Relaxed point defects in Cu2HgSnTe4 (I-42m)

Each is one defect in a periodic cell, named by the atoms that it adds and removes. Nearby atoms may have rearranged, and its site needn't be the most stable one. Unless it was free, the lattice is the bulk crystal's, which may come from another functional.

One interstitial Zn atom (Cu12Hg6Sn6Te24Zn, charge -1, atomic moments summing to 0.7 μB), loosely relaxed in r2SCAN:
49
Lattice="3.1295 -9.3886 -6.182 3.1295 9.3886 -6.182 9.3886 -3.1295 6.182" pbc="T T T"
Cu 6.356 -3.141 -9.248
Cu 9.4 0.036 -9.222
Cu 6.286 3.125 -9.243
Te 7.883 -4.749 -7.954
Te 4.755 -1.561 -7.981
Te 4.772 4.77 -7.961
Te 11.048 -1.469 -7.947
Te 7.835 1.573 -7.894
Hg 9.443 -3.075 -6.308
Hg 3.202 3.168 -6.281
Sn 6.215 -6.213 -6.228
Hg 15.588 -3.173 -6.158
Sn 6.258 -0.002 -6.171
Hg 3.215 -3.003 -6.131
Sn 12.556 0.052 -6.086
Te 7.739 -7.776 -4.462
Te 7.796 -1.636 -4.498
Te 4.631 1.517 -4.48
Te 4.689 -4.704 -4.419
Te 10.934 -4.496 -4.419
Te 14.105 -1.558 -4.354
Te 10.924 1.563 -4.359
Te 7.805 4.728 -4.399
Te 4.74 7.859 -4.389
Cu 9.409 -6.202 -3.191
Cu 9.384 -0.12 -3.205
Cu 6.217 3.092 -3.22
Cu 6.266 -3.161 -3.094
Cu 3.055 -0.01 -3.12
Cu 12.543 -3.102 -3.018
Cu 12.443 3.139 -2.995
Cu 9.402 6.199 -2.989
Te 7.864 1.554 -2.05
Te 7.843 -4.7 -1.762
Te 4.68 -1.565 -1.825
Te 10.979 -7.792 -1.711
Te 10.942 -1.559 -1.749
Te 1.524 1.548 -1.749
Te 10.848 4.592 -1.607
Hg 6.28 0.064 -0.206
Hg 6.277 -6.218 0.041
Sn 3.165 -3.067 0.025
Sn 9.407 -3.137 -0.005
Sn 9.196 2.923 0.153
Te 7.794 -1.645 1.747
Zn 7.672 1.4 1.705
Te 10.877 -4.725 1.782
Te 11.153 1.514 1.78
Cu 9.424 -0.007 3.005

One interstitial Zn atom (Cu32Hg16Sn16Te64Zn, charge +2), relaxed in r2SCAN:
129
Lattice="0 -12.5181 -12.3641 -12.5181 0 -12.3641 12.5181 0 -12.3641" pbc="T T T"
Te 1.556 -10.958 -32.669
Sn -6.239 -12.506 -30.91
Sn 0.019 -12.507 -30.911
Sn 6.237 -12.506 -30.917
Hg 3.122 -9.403 -30.875
Hg -3.121 -9.325 -30.836
Te -1.549 -10.978 -29.141
Te 4.716 -10.967 -29.134
Te 1.549 -7.784 -29.137
Cu -6.239 -9.415 -27.851
Cu 0.079 -9.446 -27.885
Cu -3.126 -6.248 -27.624
Te 1.634 -4.621 -26.553
Te -4.714 -11.028 -26.54
Te 1.583 -10.951 -26.454
Te 7.85 -10.916 -26.493
Te 4.695 -7.826 -26.482
Te -1.547 -7.884 -26.321
Hg 6.25 -12.433 -24.71
Sn -3.131 -9.625 -24.737
Sn 3.159 -9.389 -24.736
Zn -3.13 -6.242 -24.712
Hg 0.378 -6.21 -24.666
Te -4.706 -7.899 -23.109
Te -1.556 -4.59 -23.105
Te -7.847 -10.925 -22.984
Te 7.848 -7.834 -22.951
Te 4.677 -4.676 -22.952
Te 1.587 -1.564 -22.981
Te -1.547 -11.002 -22.907
Te 4.673 -10.906 -22.931
Te 10.93 -10.896 -22.948
Te 1.634 -7.903 -22.882
Cu -3.131 -6.246 -21.864
Cu -9.386 -12.503 -21.635
Cu 3.129 -12.502 -21.635
Cu 9.39 -12.459 -21.605
Cu -12.513 -9.365 -21.616
Cu -0.019 -9.403 -21.584
Cu 6.275 -9.374 -21.618
Cu 3.167 -6.264 -21.604
Cu -6.241 -3.091 -21.584
Cu 6.265 -3.134 -21.625
Cu -6.336 -9.446 -21.529
Cu 0.083 -3.045 -21.53
Te -1.585 -7.758 -20.383
Te -4.676 -4.739 -20.379
Te -4.692 -10.979 -20.302
Te 1.557 -10.967 -20.283
Te 7.827 -10.915 -20.255
Te -7.829 -7.794 -20.296
Te 4.748 -7.801 -20.262
Te 10.961 -7.795 -20.292
Te 1.571 -4.707 -20.298
Te 7.819 -4.705 -20.289
Te -1.564 -1.525 -20.293
Te 4.71 -1.543 -20.315
Sn -0.021 -12.511 -18.551
Hg -3.141 -9.332 -18.565
Sn -6.231 -6.259 -18.585
Sn -0.033 -6.237 -18.587
Hg -3.122 -3.165 -18.557
Hg 3.131 -9.356 -18.511
Sn 12.485 -6.255 -18.516
Sn 6.291 -6.241 -18.514
Hg 9.377 -3.164 -18.479
Hg -9.395 -3.141 -18.516
Hg 3.14 -3.088 -18.52
Te 4.71 -10.982 -16.786
Te -1.552 -10.924 -16.821
Te -4.717 -7.79 -16.789
Te 1.505 -7.781 -16.812
Te -7.771 -4.718 -16.811
Te -1.55 -4.718 -16.785
Te 4.709 -4.712 -16.777
Te -4.71 -1.577 -16.813
Te 1.542 -1.539 -16.773
Te 7.81 -1.514 -16.782
Te 7.824 -7.755 -16.697
Te 10.95 -4.74 -16.702
Cu -3.118 -12.463 -15.487
Cu -6.252 -9.376 -15.46
Cu -0.008 -9.376 -15.466
Cu -9.349 -6.256 -15.471
Cu -3.129 -6.264 -15.456
Cu 3.102 -6.259 -15.481
Cu -6.255 -3.134 -15.462
Cu 0.007 -3.144 -15.466
Cu 6.192 -3.055 -15.533
Cu -3.122 -0.047 -15.489
Cu 3.132 -0.003 -15.455
Cu -9.388 -0.002 -15.449
Te 4.637 -7.892 -14.194
Te 10.988 -1.483 -14.175
Te 1.58 -10.923 -14.145
Te -1.574 -7.831 -14.125
Te -4.678 -4.681 -14.129
Te 1.576 -4.691 -14.123
Te -7.834 -1.586 -14.138
Te -1.576 -1.599 -14.133
Te 4.688 -1.56 -14.089
Te 7.81 -4.615 -13.96
Sn -3.129 -9.363 -12.365
Sn 3.095 -9.385 -12.363
Sn -9.359 -3.112 -12.356
Sn -3.134 -3.134 -12.373
Sn 3.094 -3.109 -12.375
Sn 9.384 -2.864 -12.37
Hg 0.019 -12.436 -12.324
Hg 5.87 -6.28 -12.312
Hg -6.237 -6.245 -12.334
Hg -0.026 -6.248 -12.337
Hg -6.284 -0.054 -12.323
Hg 0.002 -0.06 -12.349
Te 1.579 -7.821 -10.592
Te -1.592 -4.66 -10.594
Te -4.669 -1.601 -10.591
Te 1.587 -1.586 -10.57
Te 4.624 -4.591 -10.519
Te 7.804 -1.489 -10.535
Cu -3.127 -6.245 -9.27
Cu 3.098 -6.24 -9.251
Cu -0.011 -3.128 -9.265
Cu -3.122 -0.044 -9.251
Te 1.515 -4.704 -7.905
Te -1.561 -1.587 -7.901
Te 4.701 -1.526 -7.918
Te 1.543 -1.522 -4.425
Cu -0.01 -3.102 -3.118

One interstitial Zn atom (Cu32Hg16Sn16Te64Zn, charge +1, atomic moments summing to 0.7 μB), relaxed in r2SCAN:
129
Lattice="0 -12.5181 -12.3641 -12.5181 0 -12.3641 12.5181 0 -12.3641" pbc="T T T"
Te 1.56 -10.961 -32.685
Sn 0.021 -12.494 -30.917
Hg -3.12 -9.384 -30.908
Hg 3.112 -9.396 -30.889
Te -1.547 -10.972 -29.156
Te 4.715 -10.972 -29.152
Te 1.542 -7.798 -29.147
Cu -3.128 -12.509 -27.82
Cu 0.004 -9.396 -27.83
Cu 6.262 -9.4 -27.815
Cu 3.123 -6.259 -27.812
Te -4.686 -10.939 -26.499
Te 1.581 -10.943 -26.498
Te 7.85 -10.945 -26.495
Te -1.571 -7.84 -26.504
Te 4.683 -7.841 -26.496
Te 1.576 -4.672 -26.494
Sn -3.102 -9.413 -24.762
Hg -0.009 -12.506 -24.726
Hg 6.224 -12.476 -24.743
Sn 3.127 -9.386 -24.747
Hg 0.034 -6.288 -24.743
Hg 6.256 -6.256 -24.72
Te -7.85 -10.938 -22.971
Te -1.585 -10.934 -22.96
Te 4.663 -10.922 -22.968
Te 10.933 -10.931 -22.982
Te -4.704 -7.898 -22.985
Te 1.591 -7.85 -22.968
Te 7.844 -7.84 -22.972
Zn -4.829 -4.835 -22.969
Te -1.55 -4.65 -22.993
Te 4.676 -4.669 -22.972
Te 1.584 -1.581 -22.98
Cu 6.256 -9.383 -21.651
Cu 3.14 -6.265 -21.653
Cu -3.164 -6.221 -21.668
Cu -6.226 -3.167 -21.676
Cu 9.401 -12.501 -21.632
Cu -6.285 -9.419 -21.607
Cu -0.004 -9.382 -21.642
Cu 12.516 -9.396 -21.644
Cu -9.428 -6.281 -21.607
Cu 0.025 -3.122 -21.629
Te -4.704 -10.981 -20.315
Te 1.55 -10.97 -20.316
Te 7.809 -10.959 -20.323
Te -7.82 -7.814 -20.309
Te -1.567 -7.79 -20.33
Te 4.712 -7.81 -20.314
Te 10.971 -7.81 -20.321
Te 1.567 -4.715 -20.321
Te 7.814 -4.709 -20.318
Te -1.523 -1.528 -20.319
Te 4.711 -1.549 -20.319
Te -4.678 -4.675 -20.134
Sn -6.268 -12.515 -18.558
Sn -0.003 -12.513 -18.562
Sn 6.263 -12.515 -18.574
Hg -3.144 -9.379 -18.552
Sn 6.261 -6.254 -18.565
Sn -0.006 -6.245 -18.574
Hg 3.124 -9.383 -18.547
Sn -6.309 -6.302 -18.496
Hg 3.128 -3.113 -18.542
Hg 9.381 -3.13 -18.542
Hg -2.998 -2.984 -18.421
Te -1.551 -10.962 -16.808
Te 4.707 -10.985 -16.806
Te -4.711 -7.819 -16.766
Te 1.524 -7.803 -16.807
Te 7.801 -7.806 -16.801
Te -7.826 -4.705 -16.769
Te -1.534 -4.732 -16.765
Te 4.707 -4.717 -16.802
Te 10.977 -4.713 -16.797
Te -4.74 -1.523 -16.763
Te 1.544 -1.541 -16.79
Te 7.802 -1.536 -16.796
Cu -3.126 -12.511 -15.478
Cu -0.006 -9.391 -15.47
Cu 6.259 -9.403 -15.488
Cu 3.112 -6.26 -15.488
Cu 9.399 -6.271 -15.484
Cu 0.007 -3.126 -15.46
Cu 6.251 -3.125 -15.488
Cu 3.131 -0.001 -15.465
Cu -3.134 -6.268 -15.447
Cu -6.268 -3.133 -15.448
Te 4.654 -7.865 -14.169
Te 7.85 -4.67 -14.188
Te 10.966 -1.557 -14.165
Te 1.583 -10.934 -14.144
Te -1.573 -7.844 -14.13
Te -4.68 -4.679 -14.129
Te 1.576 -4.685 -14.137
Te -7.843 -1.575 -14.129
Te -1.577 -1.577 -14.134
Te 4.685 -1.578 -14.14
Hg 6.197 -6.286 -12.466
Hg 0.007 -12.506 -12.363
Sn -3.134 -9.381 -12.376
Sn 3.114 -9.395 -12.365
Hg -0.015 -6.249 -12.354
Sn -9.386 -3.129 -12.374
Sn -3.131 -3.122 -12.379
Sn 3.088 -3.089 -12.401
Sn 9.405 -3.108 -12.415
Hg -6.26 -0.003 -12.353
Te 1.57 -7.845 -10.608
Te -1.593 -4.667 -10.609
Te 4.601 -4.692 -10.62
Te -4.677 -1.586 -10.61
Te 1.569 -1.573 -10.6
Te 7.861 -1.548 -10.631
Cu -3.128 -6.257 -9.283
Cu -6.255 -3.131 -9.28
Cu -0.014 -3.125 -9.281
Cu -9.391 -0.003 -9.279
Cu -3.129 -0.011 -9.284
Cu 3.134 -0.003 -9.281
Te 4.726 -1.566 -7.968
Te 1.533 -4.701 -7.947
Te -1.554 -1.55 -7.945
Sn -0.004 -6.266 -6.192
Hg 3.129 -3.132 -6.187
Te 1.55 -1.543 -4.442
Cu 0.012 -3.129 -3.114
Cu 3.127 -0.005 -3.103

One interstitial C atom (CCu12Hg6Sn6Te24, charge +2), loosely relaxed in r2SCAN:
49
Lattice="3.1295 -9.3886 -6.182 3.1295 9.3886 -6.182 9.3886 -3.1295 6.182" pbc="T T T"
C 7.715 1.431 -9.477
Cu 6.26 -3.166 -9.277
Te 4.677 -1.617 -7.967
Te 10.86 -1.433 -7.998
Te 4.847 4.586 -7.997
Te 7.804 -4.715 -7.93
Te 7.91 1.575 -7.342
Sn 6.255 -6.242 -6.186
Hg 9.364 -3.091 -6.208
Sn 12.433 0.064 -6.194
Sn 6.262 6.234 -6.198
Sn 6.034 -0.183 -6.002
Te 13.98 -1.588 -4.527
Te 4.648 7.786 -4.457
Te 7.842 -7.751 -4.433
Te 4.741 -4.678 -4.422
Te 10.954 -4.68 -4.446
Te 7.785 -1.585 -4.353
Te 4.669 1.594 -4.379
Te 10.968 1.522 -4.305
Te 7.733 4.747 -4.329
Cu 3.366 -6.547 -3.251
Cu 6.068 -9.151 -3.166
Cu 9.444 -6.269 -3.088
Cu 12.531 -3.151 -3.076
Cu 3.156 -0.008 -3.063
Cu 9.332 6.3 -3.051
Cu 6.264 -3.175 -2.992
Cu 9.34 -0.027 -3.013
Cu 6.253 3.095 -3.01
Cu 12.597 3.058 -3.008
Te 10.947 -7.869 -1.756
Te 10.958 -1.589 -1.761
Te 1.6 1.58 -1.757
Te 10.91 4.638 -1.783
Te 7.936 -4.651 -1.742
Te 4.693 -1.587 -1.728
Te 7.815 1.567 -1.702
Hg 12.393 -6.229 0.017
Hg 6.28 -0.057 0.036
Hg 12.504 0.053 -0.043
Sn 9.372 3.137 0.023
Sn 9.437 -3.071 0.055
Hg 6.635 -5.834 0.375
Te 10.927 -4.664 1.831
Te 7.845 -1.59 1.814
Te 10.933 1.58 1.751
Cu 9.42 -0.012 3.106
Hg 9.364 -3.143 6.091

One interstitial C atom (CCu12Hg6Sn6Te24), relaxed in r2SCAN:
49
Lattice="3.1295 -9.3886 -6.182 3.1295 9.3886 -6.182 9.3886 -3.1295 6.182" pbc="T T T"
Cu 6.289 3.062 -9.308
Cu 6.569 -2.948 -8.949
Te 4.744 4.677 -7.991
Te 4.759 -1.449 -7.924
Te 11.116 -1.396 -7.931
Te 7.841 1.557 -7.919
Te 8.015 -4.698 -7.758
Sn 6.213 -6.257 -6.283
Hg 3.177 -3.095 -6.233
Hg 9.434 -2.735 -6.22
Hg 15.343 -3.119 -6.13
Sn 6.246 0.107 -6.144
Hg 9.365 3.094 -6.061
Sn 6.187 6.229 -6.14
Te 7.741 -7.788 -4.478
Te 4.672 -4.757 -4.483
Te 10.833 -4.439 -4.454
Te 4.701 7.902 -4.451
Te 7.688 -1.517 -4.384
Te 13.943 -1.437 -4.416
Te 4.591 1.544 -4.419
Te 7.763 4.725 -4.372
Te 10.874 1.471 -4.342
Te 2.145 4.679 -4.148
Cu 9.331 -6.159 -3.281
Cu 6.294 -9.378 -3.065
Cu 6.206 -3.209 -3.089
Cu 12.521 -3.092 -3.059
Cu 3.025 -0.108 -3.141
Cu 6.196 3.102 -3.136
Cu 9.282 -0.039 -3.018
Cu 12.402 3.041 -2.997
Cu 9.373 6.136 -2.917
Te 11.348 -7.532 -2.387
Te 7.773 -4.769 -1.761
Te 4.596 -1.659 -1.772
Te 1.467 1.483 -1.804
Te 7.657 1.504 -1.766
Te 10.849 -1.621 -1.745
Te 10.78 4.44 -1.543
Hg 12.502 -0.032 -0.166
Sn 9.575 -8.986 -0.104
Sn 9.324 -3.225 -0.013
Hg 6.154 -0.099 0.018
Sn 8.943 2.989 0.207
Te 10.823 -4.814 1.746
Te 7.779 -1.719 1.763
C 9.461 1.805 1.987
Cu 9.618 -0.098 2.711

One interstitial C atom (CCu12Hg6Sn6Te24, charge -2), loosely relaxed in r2SCAN:
49
Lattice="3.1295 -9.3886 -6.182 3.1295 9.3886 -6.182 9.3886 -3.1295 6.182" pbc="T T T"
Cu 6.667 -3.367 -9.202
Cu 9.381 0.028 -9.186
Te 4.484 -1.954 -8.722
Te 4.765 4.745 -8
Te 11.059 -1.426 -7.891
Te 7.716 1.508 -7.875
Te 8.07 -4.784 -7.683
Sn 5.832 -0.13 -6.391
Sn 6.22 -6.272 -6.212
Hg 9.145 -2.502 -6.215
Hg 9.298 3.023 -6.099
Sn 6.262 6.238 -6.133
Hg 15.469 -3.172 -5.947
Te 4.667 -4.664 -4.529
Te 10.541 -4.308 -4.501
Te 7.727 -7.803 -4.418
Te 13.942 -1.413 -4.407
Te 7.551 -1.264 -4.353
Te 10.961 1.489 -4.414
Te 4.643 1.594 -4.421
Te 7.777 4.678 -4.339
Te 4.778 7.781 -4.349
C 12.95 -6.678 -3.881
Cu 9.299 -6.168 -3.221
Cu 12.396 -3.095 -3.215
Cu 3.133 -0.095 -3.168
Cu 3.19 -6.276 -3.141
Cu 6.275 -3.164 -3.118
Cu 9.376 0.02 -3.01
Cu 6.312 2.996 -3.016
Cu 12.437 3.112 -3.049
Cu 9.353 6.16 -2.934
Te 11.327 -7.622 -2.548
Te 7.746 -4.764 -1.73
Te 4.685 -1.642 -1.747
Te 10.888 -1.638 -1.749
Te 1.59 1.287 -1.577
Te 7.9 1.579 -1.564
Te 10.86 4.572 -1.552
Hg 12.489 -6.225 -0.271
Sn 9.633 -9.016 -0.193
Hg 12.497 0.043 -0.183
Sn 9.329 -3.212 -0.005
Hg 6.205 -0.02 0.049
Sn 9.077 3.359 0.335
Te 10.913 -4.788 1.698
Te 7.777 -1.74 1.784
Te 11.324 1.161 2.097
Cu 9.518 -0.444 3.108

One interstitial C atom (CCu12Hg6Sn6Te24, charge -1, atomic moments summing to 0.7 μB), loosely relaxed in r2SCAN:
49
Lattice="3.1295 -9.3886 -6.182 3.1295 9.3886 -6.182 9.3886 -3.1295 6.182" pbc="T T T"
Cu 6.582 -2.91 -8.981
Te 4.74 4.689 -7.988
Te 4.76 -1.459 -7.911
Te 11.155 -1.367 -7.903
Te 7.841 1.563 -7.906
Te 8.011 -4.667 -7.773
Sn 6.21 -6.253 -6.3
Hg 9.459 -2.729 -6.227
Hg 15.404 -3.095 -6.14
Sn 6.242 0.1 -6.134
Hg 9.384 3.096 -6.056
Sn 6.183 6.243 -6.133
Te 7.743 -7.759 -4.479
Te 4.654 -4.748 -4.515
Te 10.838 -4.437 -4.454
Te 7.694 -1.533 -4.39
Te 13.955 -1.448 -4.4
Te 4.589 1.544 -4.435
Te 7.752 4.718 -4.372
Te 4.751 7.94 -4.432
Te 10.859 1.479 -4.309
Te 2.154 4.631 -4.064
Cu 9.345 -6.152 -3.268
Cu 3.164 -6.317 -3.123
Cu 6.195 -3.223 -3.107
Cu 3.045 -0.1 -3.123
Cu 6.179 3.103 -3.137
Cu 6.334 -9.349 -3.033
Cu 12.521 -3.094 -3.042
Cu 9.26 -0.045 -3.009
Cu 12.409 3.067 -2.998
Cu 9.349 6.125 -2.906
Te 11.322 -7.607 -2.434
Te 7.774 -4.77 -1.772
Te 4.606 -1.673 -1.775
Te 1.46 1.464 -1.802
Te 10.857 -1.604 -1.736
Te 7.66 1.532 -1.749
Te 10.791 4.464 -1.53
Hg 12.474 -6.277 -0.133
Hg 12.433 0.058 -0.129
Sn 9.606 -8.939 -0.048
Sn 9.334 -3.234 -0.024
Hg 6.137 -0.075 0.01
Sn 8.994 2.992 0.232
Te 10.848 -4.805 1.739
Te 7.727 -1.779 1.727
C 9.452 1.706 1.926
Cu 9.552 -0.21 2.64

One interstitial C atom (CCu12Hg6Sn6Te24, charge +1, atomic moments summing to 0.6 μB), loosely relaxed in r2SCAN:
49
Lattice="3.1295 -9.3886 -6.182 3.1295 9.3886 -6.182 9.3886 -3.1295 6.182" pbc="T T T"
Cu 6.251 -3.179 -9.27
Te 4.699 -1.589 -7.966
Te 10.86 -1.445 -8.003
Te 4.853 4.584 -7.987
Te 7.79 -4.731 -7.912
Te 7.919 1.576 -7.435
Hg 9.353 -3.08 -6.205
Hg 15.571 -3.124 -6.207
Sn 12.443 0.041 -6.207
Hg 3.142 3.171 -6.2
Sn 6.261 6.227 -6.191
Sn 6.251 -6.267 -6.14
Sn 6.092 -0.112 -6.037
Te 13.969 -1.553 -4.474
Te 4.643 7.757 -4.473
Te 7.86 -7.784 -4.425
Te 10.964 -4.666 -4.442
Te 4.741 -4.648 -4.431
Te 7.794 -1.56 -4.352
Te 10.998 1.525 -4.326
Te 4.651 1.567 -4.344
Te 7.739 4.737 -4.33
C 4.578 -7.955 -3.386
Cu 6.046 -9.22 -3.201
Cu 3.363 -6.501 -3.234
Cu 9.443 -6.261 -3.098
Cu 12.524 -3.148 -3.055
Cu 6.271 -3.152 -3.006
Cu 3.105 -0.012 -3.016
Cu 9.392 -0.031 -3.033
Cu 6.244 3.093 -3.01
Cu 12.609 3.057 -3.007
Cu 9.342 6.294 -3.045
Te 10.941 -7.852 -1.752
Te 7.915 -4.66 -1.752
Te 10.924 4.638 -1.775
Te 4.686 -1.59 -1.721
Te 10.958 -1.596 -1.732
Te 1.564 1.578 -1.708
Te 7.848 1.566 -1.737
Hg 12.448 -6.218 0.005
Hg 6.286 -0.016 0.01
Sn 9.372 3.142 0.02
Sn 9.411 -3.092 0.059
Hg 6.591 -5.887 0.34
Te 10.932 -4.673 1.821
Te 7.834 -1.582 1.807
Te 10.922 1.577 1.758
Cu 9.407 -0.012 3.124
